Relaxed structures: La2NiAl4Ge2

In La2NiAl4Ge2, one La atom in 8 was replaced by Ca, Sr or Y. All runs used one cell of 36 atoms, in which the atoms and the lattice relaxed.

La2NiAl4Ge2 (started in I4/mmm), relaxed in HSE06:
{"group": "C2/m", "cell": {"a": 6.021, "b": 6.022, "c": 10.411, "beta": 106.8}, "sites": [["Al", "8j", 0.1852, 0.25, 0.8706], ["Ge", "4i", 0.1544, 0.5, 0.3087], ["La", "4i", 0.184, 0, 0.3678], ["Ni", "2a", 0, 0, 0]]}

Ca substituting for La in La2NiAl4Ge2 (I4/mmm), 1 in 8, relaxed in r2SCAN:
36
Lattice="-0.0003 -8.4969 -0.0003 8.4969 0.0003 0.0003 -2.124 -2.124 9.9923" pbc="T T T"
Ni 0 -8.496 0.006
Al 2.131 -8.496 1.291
Al 6.365 -8.496 1.29
Al 0 -6.365 1.291
Al 4.247 -6.352 1.295
Al 2.145 -4.249 1.295
Al 6.353 -4.249 1.295
Al 0.001 -2.132 1.29
Al 4.248 -2.144 1.295
Ge 2.162 -6.335 3.062
Ge 6.334 -6.333 3.059
Ge 2.163 -2.163 3.059
Ge 6.334 -2.163 3.057
La 0 -8.497 3.661
La 4.248 -8.496 3.672
La 0.001 -4.249 3.672
Ca 4.248 -4.249 3.724
La 2.118 -6.379 6.321
La 6.38 -6.379 6.312
La 2.117 -2.117 6.312
La 6.38 -2.116 6.316
Ge -0.002 -8.498 6.891
Ge 4.251 -8.498 6.916
Ge -0.002 -4.246 6.916
Ge 4.251 -4.246 6.965
Al 2.128 -8.499 8.705
Al 6.369 -8.494 8.705
Al -0.002 -6.369 8.705
Al 4.25 -6.374 8.706
Al 6.374 -4.25 8.706
Al 2.123 -4.246 8.706
Al 0.002 -2.128 8.705
Al 4.246 -2.122 8.706
Ni -2.123 -6.373 9.986
Ni 2.123 -6.373 9.973
Ni 2.124 -2.123 9.987

Ca substituting for La in La2NiAl4Ge2 (I4/mmm), 1 in 8, relaxed in PBEsol (doubtful: it relaxed to a cell whose proportions differ from the given one's by over 8%):
36
Lattice="-0.0007 -8.4384 -0.0003 8.4384 0.0007 0.0003 -2.1095 -2.1095 9.9044" pbc="T T T"
Ni 0 -8.437 0.006
Al 2.116 -8.438 1.295
Al 6.321 -8.437 1.295
Al 0 -6.321 1.295
Al 4.218 -6.312 1.298
Al 2.126 -4.22 1.298
Al 6.312 -4.219 1.298
Al 0.001 -2.117 1.295
Al 4.219 -2.126 1.298
Ge 2.143 -6.295 3.07
Ge 6.294 -6.294 3.067
Ge 2.144 -2.144 3.067
Ge 6.294 -2.144 3.067
La 0 -8.438 3.635
La 4.218 -8.437 3.65
La 0.001 -4.22 3.65
Ca 4.218 -4.22 3.7
La 6.333 -6.332 6.248
La 2.106 -2.105 6.248
La 2.105 -6.332 6.255
La 6.333 -2.104 6.253
Ge -0.001 -8.439 6.799
Ge 4.221 -8.439 6.82
Ge -0.001 -4.217 6.82
Ge 4.221 -4.217 6.868
Al 2.112 -8.44 8.611
Al 6.325 -8.436 8.612
Al -0.002 -6.326 8.611
Al 4.221 -6.332 8.614
Al 2.105 -4.217 8.614
Al 6.333 -4.22 8.614
Al 0.002 -2.112 8.612
Al 4.218 -2.105 8.614
Ni -2.109 -6.329 9.898
Ni 2.108 -6.329 9.888
Ni 2.109 -2.108 9.898

Ca substituting for La in La2NiAl4Ge2 (I4/mmm), 1 in 8, relaxed in r2SCAN+rVV10:
36
Lattice="-0.0004 -8.4731 -0.0003 8.4731 0.0004 0.0003 -2.118 -2.118 9.9579" pbc="T T T"
Ni 0 -8.472 0.006
Al 2.125 -8.473 1.291
Al 6.347 -8.472 1.29
Al 0 -6.347 1.291
Al 4.236 -6.335 1.294
Al 2.138 -4.237 1.294
Al 6.335 -4.237 1.294
Al 0.001 -2.126 1.29
Al 4.236 -2.137 1.294
Ge 2.156 -6.317 3.06
Ge 6.316 -6.316 3.056
Ge 2.157 -2.157 3.056
Ge 6.316 -2.157 3.055
La 0 -8.473 3.653
La 4.236 -8.472 3.665
La 0.001 -4.237 3.665
Ca 4.236 -4.237 3.719
La 2.111 -6.361 6.292
La 6.362 -6.361 6.284
La 2.111 -2.111 6.284
La 6.363 -2.11 6.287
Ge -0.002 -8.474 6.86
Ge 4.239 -8.474 6.884
Ge -0.002 -4.234 6.884
Ge 4.239 -4.234 6.93
Al 2.122 -8.476 8.672
Al 6.351 -8.47 8.672
Al -0.003 -6.351 8.672
Al 4.239 -6.357 8.673
Al 2.116 -4.234 8.673
Al 6.357 -4.238 8.673
Al 0.002 -2.122 8.672
Al 4.235 -2.115 8.673
Ni 2.117 -6.355 9.939
Ni -2.118 -6.355 9.952
Ni 2.118 -2.117 9.952

Ca substituting for La in La2NiAl4Ge2 (I4/mmm), 1 in 8, relaxed in HSE06:
36
Lattice="-0.0006 -8.4871 -0.0003 8.4871 0.0006 0.0003 -2.1216 -2.1216 9.9749" pbc="T T T"
Ni 0.001 -8.486 0.004
Al 2.128 -8.486 1.291
Al 6.359 -8.487 1.291
Al 0.001 -6.359 1.291
Al 4.242 -6.345 1.297
Al 2.142 -4.244 1.297
Al 6.346 -4.243 1.298
Al 0 -2.128 1.291
Al 4.243 -2.141 1.298
Ge 2.155 -6.332 3.07
Ge 6.331 -6.331 3.064
Ge 2.156 -2.156 3.064
Ge 6.331 -2.156 3.064
La 0 -8.486 3.662
La 4.242 -8.485 3.666
La 0.001 -4.244 3.666
Ca 4.242 -4.245 3.738
La 2.115 -6.372 6.307
La 6.372 -6.372 6.298
La 2.115 -2.114 6.298
La 6.373 -2.113 6.302
Ge -0.002 -8.488 6.865
Ge 4.245 -8.488 6.878
Ge -0.001 -4.241 6.878
Ge 4.245 -4.241 6.953
Al 2.127 -8.489 8.686
Al 6.359 -8.484 8.684
Al -0.003 -6.36 8.686
Al 4.245 -6.371 8.691
Al 2.116 -4.241 8.691
Al 6.371 -4.245 8.689
Al 0.003 -2.127 8.684
Al 4.241 -2.115 8.689
Ni -2.121 -6.366 9.968
Ni 2.12 -6.366 9.956
Ni 2.121 -2.12 9.968

Sr substituting for La in La2NiAl4Ge2 (I4/mmm), 1 in 8, relaxed in r2SCAN:
36
Lattice="-0.0001 -8.5217 -0.0003 8.5217 0.0001 0.0003 -2.1301 -2.1301 10.0237" pbc="T T T"
Al 2.129 -8.518 1.286
Al 6.393 -8.522 1.287
Al 0.003 -6.392 1.286
Al 4.258 -6.381 1.29
Al 2.141 -4.264 1.29
Al 6.381 -4.261 1.291
Al 0 -2.129 1.287
Al 4.261 -2.141 1.291
Ge 6.383 -6.383 3.043
Ge 2.139 -2.139 3.043
Ge 6.382 -2.139 3.043
Ge 2.138 -6.383 3.05
La 0.001 -8.521 3.687
La 4.26 -8.52 3.671
La 0.001 -4.262 3.671
Sr 4.26 -4.262 3.797
La 2.119 -6.402 6.36
La 6.403 -6.402 6.354
La 2.119 -2.119 6.354
La 6.403 -2.119 6.357
Ge -0.001 -8.522 6.912
Ge 4.262 -8.522 6.915
Ge 0 -4.26 6.915
Ge 4.262 -4.259 7.054
Al 2.138 -8.523 8.731
Al 6.383 -8.52 8.729
Al -0.001 -6.383 8.731
Al 4.262 -6.399 8.739
Al 2.123 -4.259 8.739
Al 6.4 -4.262 8.737
Al 0.002 -2.139 8.729
Al 4.26 -2.122 8.737
Ni -2.127 -10.648 10.019
Ni 2.128 -10.649 10.018
Ni -2.127 -6.394 10.018
Ni 2.128 -6.394 10.012

Sr substituting for La in La2NiAl4Ge2 (I4/mmm), 1 in 8, relaxed in PBEsol (doubtful: it relaxed to a cell whose proportions differ from the given one's by over 8%):
36
Lattice="-0.0004 -8.462 -0.0002 8.462 0.0004 0.0002 -2.1153 -2.1153 9.9324" pbc="T T T"
Al 2.116 -8.459 1.29
Al 6.345 -8.462 1.291
Al 0.002 -6.346 1.29
Al 4.228 -6.338 1.293
Al 2.124 -4.234 1.293
Al 6.339 -4.23 1.294
Al -0.001 -2.116 1.291
Al 4.231 -2.123 1.294
Ge 2.12 -6.341 3.062
Ge 6.34 -6.341 3.055
Ge 2.121 -2.121 3.055
Ge 6.341 -2.121 3.057
La 4.229 -8.461 3.65
La 0.001 -4.232 3.65
La 0 -8.461 3.659
Sr 4.23 -4.231 3.757
La 2.108 -6.354 6.288
La 6.354 -6.354 6.282
La 2.108 -2.107 6.282
La 6.355 -2.107 6.286
Ge -0.001 -8.462 6.824
Ge 4.232 -8.462 6.822
Ge -0.001 -4.23 6.822
Ge 4.232 -4.23 6.952
Al 2.121 -8.463 8.635
Al 6.34 -8.46 8.633
Al 4.232 -6.358 8.644
Al -0.001 -6.34 8.635
Al 2.104 -4.23 8.644
Al 6.359 -4.232 8.642
Al 0.002 -2.121 8.633
Al 4.229 -2.103 8.642
Ni -2.113 -10.574 9.929
Ni 2.112 -10.574 9.927
Ni -2.113 -6.349 9.927
Ni 2.112 -6.349 9.922

Sr substituting for La in La2NiAl4Ge2 (I4/mmm), 1 in 8, relaxed in r2SCAN+rVV10:
36
Lattice="-0.0002 -8.4968 -0.0003 8.4968 0.0002 0.0003 -2.1239 -2.1239 9.9901" pbc="T T T"
Al 2.124 -8.493 1.285
Al 6.373 -8.497 1.286
Al 0.003 -6.373 1.285
Al 4.245 -6.362 1.289
Al 2.135 -4.252 1.289
Al 6.362 -4.248 1.29
Al 0 -2.124 1.286
Al 4.248 -2.134 1.29
Ge 2.133 -6.364 3.049
Ge 6.363 -6.363 3.041
Ge 2.133 -2.133 3.041
Ge 6.363 -2.133 3.042
La 0.001 -8.496 3.68
La 4.247 -8.495 3.666
La 0.001 -4.249 3.666
Sr 4.248 -4.249 3.79
La 2.113 -6.383 6.33
La 6.384 -6.383 6.323
La 2.113 -2.113 6.323
La 6.384 -2.113 6.327
Ge -0.001 -8.497 6.883
Ge 4.249 -8.497 6.884
Ge -0.001 -4.247 6.884
Ge 4.25 -4.247 7.024
Al 2.132 -8.498 8.698
Al 6.364 -8.494 8.697
Al -0.002 -6.364 8.698
Al 4.25 -6.382 8.707
Al 2.115 -4.247 8.707
Al 6.382 -4.25 8.705
Al 0.002 -2.132 8.697
Al 4.247 -2.114 8.705
Ni -2.121 -10.617 9.986
Ni 2.121 -10.618 9.984
Ni -2.121 -6.375 9.984
Ni 2.121 -6.375 9.979

Sr substituting for La in La2NiAl4Ge2 (I4/mmm), 1 in 8, relaxed in HSE06:
36
Lattice="-0.0003 -8.512 -0.0003 8.512 0.0003 0.0003 -2.1278 -2.1278 10.0028" pbc="T T T"
Al 2.127 -8.507 1.287
Al 6.385 -8.513 1.288
Al 0.004 -6.385 1.287
Al 4.252 -6.373 1.293
Al 2.139 -4.26 1.293
Al 6.374 -4.255 1.295
Al -0.001 -2.127 1.288
Al 4.257 -2.138 1.295
Ge 2.134 -6.377 3.063
Ge 6.376 -6.377 3.052
Ge 2.135 -2.135 3.052
Ge 6.376 -2.136 3.054
La 0.001 -8.511 3.683
La 4.254 -8.51 3.666
La 0.001 -4.257 3.666
Sr 4.255 -4.257 3.787
La 2.117 -6.395 6.343
La 6.396 -6.395 6.335
La 2.117 -2.116 6.335
La 6.396 -2.116 6.339
Ge -0.001 -8.512 6.884
Ge 4.257 -8.512 6.875
Ge -0.001 -4.255 6.875
Ge 4.257 -4.254 7.031
Al 2.137 -8.513 8.71
Al 6.374 -8.509 8.707
Al -0.002 -6.374 8.71
Al 4.257 -6.395 8.72
Al 2.116 -4.255 8.72
Al 6.396 -4.258 8.717
Al 0.003 -2.138 8.707
Al 4.254 -2.115 8.717
Ni -2.124 -10.636 9.998
Ni 2.125 -10.636 9.997
Ni -2.125 -6.387 9.997
Ni 2.125 -6.387 9.992

Y substituting for La in La2NiAl4Ge2 (I4/mmm), 1 in 8, relaxed in r2SCAN:
36
Lattice="0.0001 -8.4943 -0.0003 8.4943 -0.0001 0.0003 -2.1233 -2.1233 9.9492" pbc="T T T"
Ni -0.003 -0.003 0.013
Al 2.134 -8.499 1.294
Al 6.361 -8.494 1.292
Al -0.004 -6.36 1.294
Al 4.251 -6.363 1.293
Al 2.131 -4.244 1.293
Al 6.364 -4.248 1.291
Al 0.001 -2.134 1.292
Al 4.246 -2.131 1.291
Ge 2.161 -6.333 3.082
Ge 6.333 -6.333 3.087
Ge 2.162 -2.162 3.087
Ge 6.333 -2.162 3.087
La -0.001 -8.495 3.637
Y 4.249 -4.246 3.603
La 4.248 -8.495 3.671
La -0.001 -4.246 3.671
La 2.126 -6.368 6.272
La 6.369 -6.368 6.274
La 2.126 -2.126 6.274
La 6.368 -2.126 6.274
Ge 4.247 -4.247 6.8
Ge 0 -8.494 6.899
Ge 4.248 -8.494 6.913
Ge 0 -4.246 6.913
Al 2.124 -8.495 8.667
Al 6.373 -8.495 8.669
Al 0 -6.371 8.667
Al 4.248 -6.365 8.656
Al 2.129 -4.247 8.656
Al 6.366 -4.247 8.658
Al -0.001 -2.121 8.669
Al 4.248 -2.129 8.658
Ni 2.127 -6.367 9.946
Ni 6.368 -6.368 9.947
Ni 2.127 -2.127 9.947

Y substituting for La in La2NiAl4Ge2 (I4/mmm), 1 in 8, relaxed in PBEsol (doubtful: it relaxed to a cell whose proportions differ from the given one's by over 8%):
36
Lattice="0.0001 -8.4384 -0.0004 8.4384 -0.0001 0.0004 -2.1091 -2.1091 9.8653" pbc="T T T"
Ni -0.003 -0.003 0.013
Al 2.12 -8.44 1.299
Al 6.319 -8.437 1.297
Al -0.002 -6.319 1.299
Al 4.22 -6.323 1.296
Al 2.115 -4.218 1.296
Al 6.324 -4.221 1.294
Al 0.001 -2.119 1.297
Al 4.218 -2.115 1.294
Ge 2.145 -6.293 3.088
Ge 6.293 -6.293 3.092
Ge 2.146 -2.146 3.092
Ge 6.293 -2.145 3.091
La -0.001 -8.439 3.616
La 4.22 -8.439 3.649
La -0.001 -4.218 3.649
Y 4.221 -4.218 3.589
La 2.112 -6.327 6.215
La 6.327 -6.327 6.217
La 2.112 -2.111 6.217
La 6.327 -2.112 6.218
Ge 4.219 -4.219 6.705
Ge 0 -8.438 6.8
Ge 4.22 -8.438 6.819
Ge 0 -4.218 6.819
Al 2.111 -8.438 8.578
Al 6.33 -8.439 8.58
Al 0 -6.327 8.578
Al 4.22 -6.321 8.568
Al 2.118 -4.219 8.568
Al 6.321 -4.218 8.57
Al -0.001 -2.109 8.58
Al 4.22 -2.118 8.57
Ni 2.113 -6.325 9.863
Ni 6.326 -6.326 9.862
Ni 2.113 -2.112 9.862

Y substituting for La in La2NiAl4Ge2 (I4/mmm), 1 in 8, relaxed in r2SCAN+rVV10:
36
Lattice="-0.0001 -8.4698 -0.0005 8.4698 0.0001 0.0005 -2.1169 -2.1169 9.9206" pbc="T T T"
Ni -0.003 -0.003 0.013
Al 2.128 -8.473 1.294
Al 6.342 -8.469 1.291
Al -0.004 -6.342 1.294
Al 4.239 -6.345 1.292
Al 2.125 -4.231 1.292
Al 6.346 -4.235 1.289
Al 0.001 -2.127 1.291
Al 4.235 -2.124 1.289
Ge 2.156 -6.314 3.078
Ge 6.315 -6.314 3.083
Ge 2.156 -2.155 3.083
Ge 6.315 -2.155 3.082
La -0.001 -8.471 3.633
Y 4.236 -4.233 3.601
La 4.236 -8.47 3.668
La 0 -4.234 3.668
La 2.12 -6.35 6.248
La 6.351 -6.35 6.25
La 2.12 -2.119 6.25
La 6.351 -2.119 6.25
Ge 4.235 -4.234 6.772
Ge -0.001 -8.47 6.871
Ge 4.236 -8.47 6.889
Ge 0 -4.234 6.889
Al 2.115 -8.47 8.639
Al 6.355 -8.47 8.641
Al 0 -6.355 8.639
Al 4.235 -6.346 8.628
Al 2.124 -4.234 8.628
Al 6.347 -4.234 8.63
Al 0 -2.115 8.641
Al 4.236 -2.123 8.63
Ni 2.121 -6.349 9.917
Ni 6.35 -6.349 9.919
Ni 2.121 -2.12 9.919

Y substituting for La in La2NiAl4Ge2 (I4/mmm), 1 in 8, relaxed in HSE06:
36
Lattice="0.0005 -8.4822 -0.0006 8.4822 -0.0005 0.0006 -2.1197 -2.1197 9.933" pbc="T T T"
Ni -0.003 -0.003 0.013
Al 2.132 -8.486 1.293
Al 6.352 -8.482 1.292
Al -0.003 -6.351 1.293
Al 4.245 -6.354 1.292
Al 2.129 -4.237 1.292
Al 6.355 -4.241 1.291
Al 0.001 -2.13 1.292
Al 4.241 -2.128 1.291
Ge 2.158 -6.325 3.086
Ge 6.326 -6.325 3.091
Ge 2.158 -2.157 3.091
Ge 6.326 -2.157 3.091
La 0 -8.482 3.64
Y 4.243 -4.24 3.617
La 4.243 -8.482 3.667
La 0 -4.24 3.667
La 2.124 -6.359 6.26
La 6.36 -6.359 6.261
La 2.124 -2.123 6.261
La 6.359 -2.123 6.262
Ge 4.242 -4.241 6.788
Ge 0 -8.483 6.871
Ge 4.243 -8.483 6.885
Ge 0 -4.24 6.885
Al 2.12 -8.482 8.649
Al 0 -6.363 8.649
Al 4.242 -6.357 8.64
Al 2.126 -4.241 8.64
Al 6.358 -4.241 8.642
Al 4.242 -2.125 8.642
Al 6.364 -8.483 8.651
Al 0 -2.119 8.651
Ni 2.125 -6.358 9.929
Ni 6.36 -6.358 9.93
Ni 2.124 -2.123 9.93
